Crystal record: CsRb2Na3Sb2 (R-3m)

This crystal was built from Cs3Na3As2 (R-3m; itself a constructed crystal) by replacing 66.7% of the Cs by Rb in an ordered pattern, then replacing As by Sb.

We optimised the atoms and lattice with plane-wave HSE06 in our DFT code, keeping the symmetry. For comparison we relaxed it with r2SCAN (our DFT code), the machine-learned potential MACE-MPA-0 and revTPSS (VASP).

Computing times, on virtual CPUs of a shared AMD EPYC server
Method | k-points | One run
HSE06 (our DFT code) | 5×5×5 | 44 s on 6 CPUs
r2SCAN (our DFT code) | 5×5×5 | 60 s on 1 CPU
revTPSS (VASP) | 5×5×5 | not given
r2SCANh (VASP) | 3×3×3 | not given
MACE-MPA-0 | n/a | under 1 s on 1 CPU
One run is the wall time to compute the 8-atom cell from scratch, at fixed geometry with those k-points, plus any analysis of its bands, orbitals and charges, which differs between methods. Semilocal runs correct the energies, forces and stresses of r2SCANh (VASP) for a coarse k-mesh, and a single run's time leaves them out.

Spin-orbit coupling is left out of the properties listed below, though the crystal holds Sb.

The crystal is trigonal (R-3m). Its primitive cell in fractional coordinates:
a, b, c = 6.778, 6.778, 9.634 Å; α, β, γ = 90°, 110.6°, 120°
Na 0.5 0.5 0.5
Na 0 0 0.5
Na 0.5 0 0.5
Sb 0.5078 0.2539 0.7618
Sb 0.4922 0.7461 0.2382
Cs 0 0 0
Rb 0.7867 0.3933 0.18
Rb 0.2133 0.6067 0.82

Band gap (eV): HSE06 gives 0.88, r2SCAN gives 0.79, revTPSS gives 0.49
Formation energy (eV/atom): HSE06 gives −0.435, r2SCAN gives −0.512, MACE-MPA-0 gives −0.366, revTPSS gives −0.396
Volume per atom (Å³): HSE06 gives 43.79, r2SCAN gives 43.67, MACE-MPA-0 gives 44.86, revTPSS gives 44.02
Bulk modulus (GPa): MACE-MPA-0 gives 12
Harmonic-mean electron mass (m_e): r2SCAN gives 0.156
Shear modulus (GPa): MACE-MPA-0 gives 5
Debye temperature from elasticity (K): MACE-MPA-0 gives 128

In HSE06 the gap is nearly direct. Local-orbital PBEsol+D3(BJ) in the program SIESTA disagrees on the volume per atom, giving 38.38 Å³. The hybrid r2SCANh in the program VASP disagrees on the band gap, giving 1.14 eV.

At 0 K, HSE06 finds a vibration that is very soft or unstable.